Relaxed surfaces of CdIn2Sn (P4/mmm)

Miller indices refer to the conventional cell with roughly a = 4.7 Å, c = 4.7 Å. A slab's termination, or an adsorbate's site, needn't be the most stable one. Unless it was free, the lattice is the bulk crystal's, which may come from another functional.

A (100) slab (3 Cd, 6 In and 3 Sn atoms), relaxed in r2SCAN with the first 4 atoms held:
12
Lattice="4.6861 0 0 0 4.6748 0 0 0 26.0671" pbc="T T F"
Cd 0 0 11.865
In 2.343 2.337 11.865
In 2.343 0 14.202
Sn 0 2.337 14.202
In 2.343 2.337 7.105
Cd 0 0 7.227
In 2.343 0 9.522
Sn 0 2.337 9.588
Cd 0 0 16.536
In 2.343 2.337 16.519
Sn 0 2.337 18.649
In 2.343 0 19.011

A (221) slab (14 Cd, 28 In and 14 Sn atoms), relaxed in r2SCAN:
56
Lattice="6.6112 0 0 0 19.8763 0 0 0 25.2909" pbc="T T F"
Sn 3.306 0.11 7.73
In 1.626 7.467 8.001
In 4.985 7.467 8.001
Cd 0 19.756 7.956
In 1.694 17.131 8.171
In 4.917 17.131 8.171
Cd 0 4.821 8.621
Sn 3.306 4.828 8.804
Cd 3.306 14.455 8.988
In 1.631 2.195 9.221
In 4.98 2.195 9.221
Sn 0 14.541 9.213
In 1.656 11.8 9.495
In 4.956 11.8 9.495
Cd 0 9.191 10.086
Sn 3.306 9.068 10.268
Cd 3.306 18.974 10.507
Sn 0 18.596 10.799
In 1.606 6.284 11.07
In 5.005 6.284 11.07
In 1.739 16.071 11.325
In 4.873 16.071 11.325
Cd 3.306 3.465 11.614
Sn 0 3.342 11.686
Sn 3.306 13.137 12.004
Cd 0 13.215 12.018
In 1.653 0.56 12.645
In 4.958 0.56 12.645
In 1.653 10.499 12.645
In 4.958 10.499 12.645
Cd 3.306 7.782 13.272
Sn 0 7.86 13.287
Sn 3.306 17.655 13.604
Cd 0 17.532 13.677
In 1.567 4.926 13.966
In 5.044 4.926 13.966
In 1.7 14.713 14.221
In 4.911 14.713 14.221
Sn 3.306 2.401 14.492
Cd 0 2.024 14.784
Sn 0 11.929 15.023
Cd 3.306 11.806 15.205
In 1.65 9.197 15.796
In 4.961 9.197 15.796
Sn 3.306 6.456 16.078
In 1.675 18.802 16.07
In 4.936 18.802 16.07
Cd 0 6.542 16.303
Sn 0 16.169 16.486
Cd 3.306 16.176 16.67
In 1.611 3.866 17.12
In 5 3.866 17.12
Cd 3.306 1.241 17.335
In 1.679 13.53 17.29
In 4.932 13.53 17.29
Sn 0 1.011 17.561
